Relaxed structures from a DFT study of Si on Ga's site at the threading mixed (a+c) dislocation in GaN (P63mc)

They can include metastable forms and reference structures, such as a clean host or a free molecule. Learned potentials proposed many of the starting structures, and made any amorphous part.

The defect in the dipole's cell (Ga335N336Si, net moment 1 μB), relaxed in r2SCAN:
672
Lattice="19.2073 -19.3712 2.4399 18.9034 19.3712 -3.2153 0 0 10.3674" pbc="T T T"
N 21.714 9.217 -1.772
N 16.963 11.99 -1.826
N 23.343 11.999 -1.788
N 20.178 11.984 -1.738
N 15.474 14.838 -1.74
N 18.735 14.766 -1.626
N 21.928 14.765 -1.621
Ga 28.039 7.458 -1.528
Ga 13.682 10.155 -1.506
Ga 15.299 7.283 -1.36
Ga 26.452 10.17 -1.38
N 20.623 17.537 -1.412
N 17.434 17.567 -1.413
Ga 15.349 12.941 -1.254
Ga 26.612 4.727 -1.156
Ga 24.911 7.432 -1.215
Ga 16.901 10.112 -1.245
Ga 23.303 10.163 -1.179
Ga 24.943 12.92 -1.183
Ga 18.55 7.347 -1.13
Ga 21.757 7.391 -1.088
Ga 20.12 10.132 -1.135
Ga 18.584 12.896 -1.097
Ga 21.782 12.909 -1.076
Ga 23.502 4.655 -0.956
Ga 17.159 15.694 -0.96
Ga 20.331 4.613 -0.918
Ga 20.367 15.672 -0.916
Ga 28.587 2.099 -0.835
Ga 22.292 1.87 -0.652
Ga 25.444 1.927 -0.735
Ga 19.072 18.448 -0.693
Ga 35.323 0.961 -0.622
Ga 32.179 1.241 -0.642
Ga 19.135 1.823 -0.632
Ga 30.274 -0.516 -0.535
Ga 24.207 -0.88 -0.361
Ga 27.335 -0.786 -0.427
N 32.578 4.801 -0.406
N 7.078 4.647 -0.269
Ga 12.848 0.537 -0.124
Ga 34.16 3.774 -0.13
N 10.353 4.577 -0.098
Ga 9.879 0.842 0.037
Ga 6.729 0.915 0.048
N 8.864 7.408 -0.045
Ga 29.374 -3.453 0.093
Ga 3.563 0.921 0.062
N 10.534 10.23 0.137
N 31.248 -4.376 0.207
N 29.535 4.832 0.224
N 12.12 7.322 0.246
Ga 16.791 -3.799 0.309
Ga 5.441 3.699 0.272
Ga 8.652 3.666 0.342
Ga 28.021 -6.351 0.358
N 13.724 4.401 0.422
N 27.974 7.487 0.412
Ga 7.211 6.477 0.465
N 13.738 10.157 0.464
Ga 11.926 3.573 0.57
N 15.333 7.27 0.612
N 26.405 10.193 0.564
N 12.204 -4.768 0.72
Ga 31.179 4.14 0.653
Ga 10.427 6.415 0.659
N 24.886 7.429 0.731
N 16.926 10.112 0.72
N 15.401 12.956 0.713
Ga 15.4 -6.586 0.824
Ga 31.271 -6.269 0.804
N 26.58 4.711 0.784
N 18.567 7.326 0.832
N 20.119 10.134 0.822
N 23.279 10.173 0.771
N 24.898 12.952 0.765
N 10.645 -7.432 0.875
N 17.125 4.498 0.93
Ga 29.601 6.63 0.859
N 21.756 7.379 0.866
Ga 12.086 9.203 0.902
N 18.588 12.914 0.863
N 21.758 12.931 0.877
N 33.429 -1.667 1.035
N 20.356 4.582 1.041
N 23.51 4.634 0.993
Ga 13.675 6.283 1.04
Ga 28.018 9.287 1.047
N 17.173 15.725 0.998
N 20.342 15.706 1.039
N 28.655 2.047 1.117
Ga 13.735 12.018 1.134
N 7.553 -7.381 1.231
Ga 13.847 -4.06 1.179
N 25.481 1.898 1.22
Ga 15.292 9.155 1.221
Ga 12.279 -6.581 1.326
N 9.227 -4.662 1.264
Ga 33.096 -3.548 1.322
N 35.34 1.012 1.337
N 32.202 1.302 1.305
N 19.163 1.779 1.327
N 22.324 1.84 1.305
Ga 26.497 6.549 1.294
Ga 24.88 9.258 1.334
N 19.043 18.491 1.261
N 30.185 -0.565 1.411
N 16.006 1.636 1.35
Ga 28.183 3.87 1.367
Ga 16.957 6.39 1.415
Ga 18.52 9.192 1.422
Ga 16.959 11.967 1.392
Ga 23.347 11.996 1.446
Ga 10.694 -9.235 1.486
N 6.162 -4.603 1.499
N 27.389 -0.796 1.54
Ga 20.191 6.449 1.549
Ga 23.368 6.488 1.508
Ga 21.721 9.227 1.458
Ga 20.171 11.974 1.488
Ga 15.524 14.786 1.475
N 11.2 -1.983 1.563
N 21.078 -0.962 1.644
N 24.242 -0.908 1.594
Ga 15.594 3.509 1.586
Ga 18.734 14.741 1.597
Ga 21.917 14.748 1.609
N 8.056 -1.846 1.687
N 14.761 -1.366 1.701
N 17.9 -1.057 1.714
Ga 18.805 3.65 1.74
Ga 25.124 3.753 1.652
Ga 9.167 -6.5 1.774
Ga 10.832 -3.821 1.846
N 4.893 -1.828 1.769
Ga 35.108 -0.87 1.768
N 12.83 0.568 1.806
Ga 21.99 3.703 1.754
N 34.127 3.843 1.804
Ga 17.433 17.532 1.812
Ga 20.605 17.514 1.815
N 23.007 -3.705 1.922
N 26.167 -3.655 1.941
N 29.095 -3.162 1.905
Ga 32.02 -0.6 1.883
Ga 27.143 1.098 1.939
N 19.864 -3.749 2.007
N 3.588 0.944 2.017
N 6.753 0.942 2.002
N 9.894 0.884 1.989
Ga 23.963 0.964 2.014
Ga 30.393 1.652 2.04
N 23.067 -14.721 2.13
Ga 7.769 -3.705 2.136
Ga 17.665 0.829 2.097
Ga 20.801 0.913 2.062
Ga 33.826 1.986 2.117
N 19.894 -14.724 2.193
N 21.624 -6.486 2.179
N 24.819 -6.45 2.16
N 16.768 -3.882 2.246
Si 28.924 -1.5 2.199
Ga 14.652 0.576 2.248
N 5.466 3.722 2.23
N 21.629 -11.979 2.27
N 24.832 -11.957 2.259
N 23.273 -9.221 2.259
N 26.501 -9.17 2.329
N 28.089 -6.319 2.327
Ga 4.634 -3.688 2.263
Ga 25.872 -1.778 2.322
N 8.682 3.7 2.305
N 16.775 -14.664 2.378
N 18.473 -11.972 2.426
N 20.094 -9.248 2.353
N 18.475 -6.539 2.363
Ga 19.553 -1.883 2.426
Ga 22.715 -1.832 2.357
Ga 12.878 -1.402 2.405
Ga 9.704 -1.002 2.388
N 7.233 6.492 2.425
Ga 19.6 -18.455 2.537
Ga 16.39 -2.036 2.526
Ga 3.343 -0.922 2.502
Ga 6.518 -0.928 2.458
N 11.957 3.595 2.527
N 31.042 3.757 2.459
N 16.94 -9.255 2.609
Ga 24.64 -4.571 2.645
N 10.462 6.429 2.625
Ga 21.472 -15.684 2.73
N 15.339 -11.931 2.737
Ga 21.48 -4.619 2.675
Ga 27.916 -4.38 2.743
Ga 11.561 1.698 2.72
Ga 2.037 1.846 2.742
Ga 8.382 1.819 2.733
Ga 5.208 1.852 2.72
Ga 18.33 -15.682 2.838
Ga 23.244 -7.365 2.835
N 15.342 -6.559 2.763
N 31.4 -6.286 2.796
Ga 18.385 -4.684 2.848
Ga 32.662 4.665 2.847
N 29.545 6.548 2.797
Ga 20.061 -12.921 2.94
Ga 23.225 -12.902 2.856
Ga 21.7 -10.151 2.935
Ga 24.885 -10.108 2.913
Ga 20.091 -7.41 2.942
Ga 26.467 -7.283 2.889
N 12.127 9.185 2.876
N 13.79 -9.236 2.999
N 13.727 -3.777 2.997
Ga 7.096 4.617 2.951
N 13.736 6.288 3.019
N 27.972 9.252 2.988
Ga 18.553 -10.165 3.111
Ga 28.091 -10.096 3.054
Ga 10.357 4.53 3.114
N 13.79 11.986 3.109
Ga 16.936 -12.89 3.168
N 12.206 -11.885 3.181
Ga 16.97 -7.44 3.226
Ga 29.709 -7.236 3.179
N 26.445 6.501 3.237
Ga 8.851 7.382 3.169
N 15.334 9.139 3.192
N 12.217 -6.524 3.265
Ga 15.317 -4.72 3.321
N 33.197 -3.535 3.289
N 28.089 3.765 3.307
N 24.854 9.24 3.28
Ga 10.499 10.189 3.341
Ga 15.417 -10.14 3.436
N 10.638 -9.2 3.428
N 16.986 6.366 3.381
N 18.539 9.184 3.383
N 21.717 9.217 3.411
N 16.989 11.972 3.358
N 20.188 11.98 3.445
N 23.347 11.998 3.395
N 15.565 14.812 3.442
N 15.537 3.515 3.526
Ga 29.687 4.756 3.485
N 20.183 6.424 3.506
N 23.334 6.459 3.457
Ga 12.08 7.288 3.455
Ga 13.836 -12.789 3.577
N 25.052 3.711 3.597
N 18.764 14.761 3.558
N 21.938 14.763 3.563
Ga 13.842 -7.442 3.661
N 9.107 -6.458 3.717
Ga 31.568 -4.499 3.681
N 35.105 -0.823 3.721
N 18.765 3.617 3.698
N 21.939 3.66 3.708
Ga 13.76 4.41 3.658
Ga 28.04 7.457 3.657
Ga 13.711 10.11 3.682
N 10.737 -3.737 3.781
N 32.078 -0.575 3.807
Ga 15.307 7.268 3.826
Ga 26.453 10.169 3.804
N 20.633 17.536 3.772
N 17.457 17.562 3.773
Ga 12.268 -10.098 3.854
N 28.851 -1.401 3.913
N 27.032 1.064 3.886
Ga 16.913 10.1 3.94
Ga 15.385 12.921 3.928
Ga 12.352 -4.724 3.965
N 17.615 0.786 4.047
N 20.742 0.861 4.015
N 23.888 0.91 3.969
N 30.322 1.435 3.96
Ga 26.611 4.729 4.029
Ga 24.911 7.433 3.97
Ga 20.125 10.13 4.049
Ga 23.304 10.163 4.005
Ga 24.945 12.92 4
Ga 10.711 -7.411 4.119
N 7.704 -3.655 4.081
N 33.838 2.081 4.07
Ga 17.084 4.546 4.145
Ga 18.553 7.342 4.054
Ga 21.757 7.392 4.097
Ga 18.598 12.892 4.087
Ga 21.787 12.908 4.108
N 4.587 -3.648 4.214
N 14.613 0.547 4.182
Ga 23.497 4.662 4.228
Ga 17.193 15.685 4.227
N 22.655 -1.886 4.312
N 25.81 -1.826 4.275
Ga 33.461 -1.736 4.253
N 12.823 -1.328 4.341
N 9.646 -0.95 4.348
Ga 20.33 4.612 4.266
Ga 20.38 15.671 4.269
N 19.499 -1.94 4.381
N 6.463 -0.881 4.414
Ga 28.581 2.102 4.355
N 19.62 -18.425 4.493
Ga 7.58 -7.379 4.472
Ga 9.257 -4.687 4.508
N 16.386 -2.116 4.477
N 3.297 -0.881 4.456
Ga 22.287 1.872 4.532
Ga 25.422 1.956 4.456
Ga 19.083 18.448 4.491
N 21.443 -4.661 4.627
N 24.652 -4.605 4.606
Ga 30.289 -0.499 4.593
Ga 35.333 0.966 4.563
Ga 32.208 1.251 4.577
Ga 15.983 1.71 4.573
Ga 19.134 1.821 4.552
N 21.489 -15.661 4.683
Ga 6.159 -4.618 4.735
N 27.963 -4.521 4.73
Ga 27.303 -0.72 4.737
N 11.499 1.782 4.678
N 1.993 1.887 4.696
N 5.165 1.893 4.675
N 8.343 1.867 4.69
N 18.333 -15.651 4.788
N 23.233 -12.888 4.811
N 23.227 -7.38 4.791
N 18.312 -4.742 4.793
Ga 11.148 -2.071 4.796
Ga 24.204 -0.877 4.825
N 32.55 4.768 4.782
N 20.053 -12.905 4.889
N 21.686 -10.149 4.886
N 24.887 -10.115 4.872
N 20.048 -7.43 4.889
N 26.463 -7.333 4.855
Ga 8.027 -1.88 4.914
Ga 14.734 -1.285 4.938
Ga 17.88 -0.997 4.937
Ga 21.051 -0.925 4.871
N 7.078 4.643 4.914
N 28.117 -10.108 5.021
Ga 4.869 -1.851 4.997
N 16.904 -12.872 5.11
N 18.517 -10.166 5.056
Ga 23.012 -3.672 5.15
Ga 12.848 0.536 5.06
Ga 34.159 3.776 5.054
N 10.354 4.573 5.086
N 8.862 7.395 5.136
Ga 18.08 -17.515 5.25
N 16.902 -7.474 5.169
N 29.76 -7.284 5.16
Ga 19.861 -3.711 5.241
Ga 26.236 -3.606 5.167
Ga 9.88 0.842 5.221
Ga 3.565 0.92 5.245
Ga 6.73 0.914 5.231
N 15.202 -4.813 5.259
N 10.529 10.198 5.314
Ga 19.945 -14.759 5.427
Ga 23.101 -14.749 5.358
N 15.357 -10.166 5.378
Ga 21.627 -6.459 5.41
Ga 24.81 -6.418 5.383
N 29.545 4.802 5.424
N 12.122 7.313 5.43
N 13.757 -12.857 5.518
Ga 21.658 -11.99 5.503
Ga 24.838 -11.972 5.483
Ga 23.279 -9.209 5.488
Ga 26.479 -9.184 5.547
Ga 28.037 -6.386 5.535
Ga 16.793 -3.8 5.493
Ga 29.697 -3.84 5.452
Ga 5.441 3.697 5.455
Ga 8.652 3.665 5.526
Ga 16.844 -14.72 5.617
Ga 20.12 -9.24 5.589
N 13.768 -7.479 5.601
Ga 18.497 -6.512 5.604
N 31.635 -4.553 5.619
N 13.728 4.397 5.608
Ga 7.208 6.471 5.648
N 27.977 7.477 5.596
Ga 18.521 -11.992 5.664
N 13.738 10.147 5.655
N 26.407 10.189 5.748
N 12.205 -10.134 5.794
Ga 11.927 3.571 5.754
Ga 10.426 6.41 5.843
N 15.335 7.267 5.798
Ga 16.984 -9.271 5.852
N 12.205 -4.769 5.903
Ga 31.171 4.06 5.872
N 24.889 7.424 5.915
N 16.926 10.11 5.905
N 15.389 12.947 5.896
N 24.899 12.951 5.949
Ga 15.396 -11.981 5.981
Ga 15.401 -6.587 6.008
N 26.586 4.695 5.972
Ga 29.603 6.608 6.043
N 18.568 7.325 6.016
N 20.12 10.134 6.006
N 23.28 10.171 5.955
N 18.584 12.912 6.046
N 10.646 -7.432 6.058
Ga 31.379 -6.425 6.054
N 17.126 4.497 6.115
N 21.758 7.378 6.05
Ga 12.085 9.193 6.088
N 21.757 12.931 6.061
Ga 13.846 -9.269 6.243
N 33.483 -1.704 6.213
N 20.356 4.581 6.225
N 23.514 4.629 6.179
Ga 13.675 6.28 6.225
Ga 28.019 9.279 6.23
N 17.153 15.717 6.19
N 20.335 15.704 6.225
N 28.634 2.004 6.304
Ga 13.725 12.01 6.34
Ga 12.273 -11.93 6.425
N 7.555 -7.381 6.415
N 9.229 -4.662 6.448
Ga 13.848 -4.06 6.363
N 25.478 1.885 6.416
Ga 15.29 9.153 6.409
N 19.037 18.489 6.446
Ga 12.28 -6.581 6.51
Ga 33.196 -3.602 6.52
N 30.283 -0.577 6.514
N 35.347 1.013 6.524
N 32.229 1.3 6.512
N 16.006 1.637 6.534
N 19.162 1.779 6.511
N 22.321 1.837 6.489
Ga 26.5 6.538 6.476
Ga 24.881 9.254 6.517
Ga 28.184 3.835 6.559
Ga 16.957 6.39 6.6
Ga 18.52 9.192 6.606
Ga 21.722 9.226 6.643
Ga 16.952 11.968 6.576
Ga 23.347 11.995 6.629
Ga 10.695 -9.235 6.671
N 6.167 -4.603 6.683
N 11.201 -1.983 6.746
N 27.358 -0.848 6.692
Ga 20.191 6.448 6.733
Ga 23.369 6.485 6.692
Ga 20.169 11.974 6.672
Ga 15.487 14.78 6.659
N 21.075 -0.964 6.828
N 24.232 -0.919 6.781
Ga 15.591 3.51 6.768
Ga 25.127 3.742 6.841
Ga 18.722 14.74 6.781
Ga 21.913 14.748 6.793
N 8.058 -1.846 6.871
N 14.761 -1.366 6.884
N 17.899 -1.058 6.898
Ga 35.132 -0.873 6.949
Ga 18.805 3.649 6.924
Ga 21.991 3.7 6.938
Ga 9.168 -6.5 6.958
Ga 10.833 -3.821 7.03
N 4.897 -1.828 6.953
Ga 32.089 -0.633 7.046
N 12.83 0.569 6.989
N 34.134 3.854 6.988
Ga 17.423 17.529 6.995
Ga 20.601 17.513 6.999
N 23.025 -3.709 7.106
N 26.228 -3.67 7.124
Ga 27.138 1.033 7.118
N 18.04 -17.463 7.204
N 19.87 -3.75 7.191
N 3.591 0.944 7.201
N 6.755 0.943 7.186
N 9.894 0.885 7.172
Ga 20.799 0.91 7.246
Ga 23.957 0.956 7.198
Ga 30.334 1.422 7.155
N 23.066 -14.724 7.313
N 24.821 -6.459 7.342
Ga 7.771 -3.705 7.319
N 29.498 -3.596 7.326
Ga 17.664 0.829 7.281
Ga 33.835 1.999 7.31
N 19.894 -14.723 7.377
N 24.827 -11.966 7.442
N 23.271 -9.224 7.442
N 21.624 -6.488 7.361
N 16.77 -3.883 7.43
Ga 4.64 -3.688 7.447
Ga 29.021 -1.699 7.408
Ga 14.652 0.576 7.432
N 5.467 3.722 7.413
N 21.628 -11.98 7.454
N 20.092 -9.248 7.537
N 26.49 -9.198 7.51
N 18.474 -6.54 7.547
N 28.066 -6.42 7.497
Ga 22.71 -1.837 7.542
Ga 25.874 -1.784 7.501
N 8.682 3.701 7.489
N 16.774 -14.662 7.56
N 18.47 -11.972 7.609
Ga 19.551 -1.884 7.61
Ga 12.878 -1.401 7.589
Ga 9.705 -1.001 7.572
Ga 6.521 -0.928 7.642
N 7.232 6.492 7.609
Ga 19.604 -18.454 7.72
Ga 16.389 -2.037 7.71
Ga 3.348 -0.922 7.686
N 11.957 3.597 7.711
N 31.063 3.77 7.692
N 16.936 -9.259 7.794
Ga 24.66 -4.579 7.822
N 10.462 6.432 7.81
Ga 21.471 -15.684 7.913
N 15.329 -11.942 7.923
N 15.341 -6.561 7.947
Ga 21.488 -4.622 7.857
Ga 27.897 -4.511 7.924
Ga 11.561 1.699 7.904
Ga 2.04 1.846 7.927
Ga 8.382 1.82 7.917
Ga 5.209 1.853 7.904
Ga 18.33 -15.681 8.021
Ga 23.221 -12.906 8.04
Ga 23.241 -7.367 8.018
N 31.371 -6.367 8.009
Ga 18.387 -4.685 8.031
Ga 32.669 4.69 8.026
N 29.542 6.553 7.98
Ga 20.059 -12.921 8.123
Ga 21.697 -10.152 8.118
Ga 24.876 -10.122 8.099
Ga 20.09 -7.41 8.125
Ga 26.445 -7.325 8.084
Ga 7.097 4.618 8.136
N 12.115 9.198 8.061
Ga 28.084 -10.115 8.238
N 13.787 -9.24 8.183
N 13.728 -3.779 8.181
N 13.733 6.295 8.203
N 27.97 9.253 8.171
Ga 18.552 -10.165 8.294
Ga 10.357 4.532 8.298
N 13.719 12.064 8.305
Ga 16.934 -12.89 8.352
N 12.2 -11.894 8.364
Ga 16.969 -7.442 8.409
Ga 29.675 -7.291 8.377
N 12.216 -6.525 8.449
N 26.445 6.498 8.42
Ga 8.85 7.385 8.354
N 15.313 9.165 8.378
Ga 15.318 -4.722 8.505
N 33.158 -3.557 8.473
N 28.089 3.75 8.496
N 24.853 9.239 8.464
Ga 10.488 10.202 8.531
Ga 15.412 -10.147 8.619
N 10.638 -9.203 8.612
N 16.98 6.375 8.565
N 23.336 6.454 8.642
Ga 12.078 7.297 8.639
N 18.53 9.192 8.567
Ga 31.451 -4.502 8.652
N 15.535 3.518 8.709
Ga 29.688 4.757 8.653
N 20.18 6.426 8.69
Ga 13.822 -12.811 8.757
Ga 13.841 -7.445 8.845
N 25.061 3.692 8.785
Ga 13.759 4.416 8.841
N 9.107 -6.459 8.901
N 35.09 -0.831 8.905
N 18.764 3.619 8.882
N 21.941 3.659 8.891
Ga 12.266 -10.106 9.039
N 10.737 -3.737 8.965
N 32.055 -0.602 8.99
Ga 12.352 -4.726 9.149
N 27.073 0.992 9.079
N 30.271 1.338 9.097
N 17.615 0.788 9.231
N 20.745 0.862 9.2
N 23.894 0.904 9.153
Ga 10.711 -7.413 9.303
N 7.703 -3.656 9.265
N 33.824 2.078 9.26
Ga 17.081 4.551 9.327
N 4.585 -3.649 9.399
Ga 33.444 -1.75 9.438
N 28.935 -1.728 9.359
N 14.613 0.548 9.365
N 22.654 -1.888 9.497
N 25.815 -1.837 9.464
N 12.823 -1.327 9.525
N 9.645 -0.95 9.531
N 19.498 -1.939 9.565
N 3.295 -0.881 9.64
N 6.462 -0.881 9.598
N 19.626 -18.424 9.677
Ga 7.58 -7.382 9.655
Ga 9.257 -4.688 9.691
N 16.386 -2.115 9.661
N 21.432 -4.664 9.809
N 24.619 -4.617 9.779
Ga 15.983 1.712 9.756
N 21.49 -15.661 9.867
Ga 6.158 -4.619 9.919
N 27.866 -4.558 9.87
N 11.498 1.783 9.862
N 1.99 1.887 9.88
N 5.164 1.893 9.86
N 8.342 1.868 9.874
N 18.336 -15.65 9.971
N 23.233 -12.889 9.995
N 23.218 -7.385 9.974
N 26.449 -7.335 10.049
N 18.308 -4.742 9.976
Ga 11.148 -2.071 9.98
N 20.054 -12.904 10.073
N 21.684 -10.151 10.07
N 24.884 -10.117 10.057
N 20.044 -7.431 10.073
Ga 8.026 -1.88 10.098
Ga 14.733 -1.284 10.122
Ga 17.879 -0.996 10.12
Ga 21.051 -0.924 10.055
N 18.518 -10.165 10.239
N 28.111 -10.108 10.205
Ga 4.867 -1.851 10.181
N 16.907 -12.868 10.294
N 29.71 -7.285 10.348
Ga 22.996 -3.675 10.334
Ga 18.084 -17.514 10.433
N 16.901 -7.471 10.352
N 15.2 -4.812 10.442
Ga 19.855 -3.71 10.424
Ga 26.187 -3.63 10.353
Ga 23.102 -14.749 10.543
Ga 19.947 -14.759 10.611
N 15.359 -10.159 10.56
Ga 21.622 -6.46 10.594
Ga 24.798 -6.423 10.569
N 13.764 -12.838 10.696
Ga 21.659 -11.99 10.686
Ga 24.838 -11.972 10.668
Ga 23.276 -9.211 10.671
Ga 26.477 -9.181 10.733
Ga 16.849 -14.715 10.801
Ga 18.524 -11.99 10.848
Ga 20.12 -9.239 10.773
N 13.767 -7.477 10.785
Ga 18.496 -6.51 10.787
N 12.205 -10.131 10.978
Ga 16.986 -9.267 11.034
Ga 15.401 -11.972 11.162
Ga 13.846 -9.267 11.426
Ga 12.273 -11.928 11.606
N 18.033 -17.465 12.388
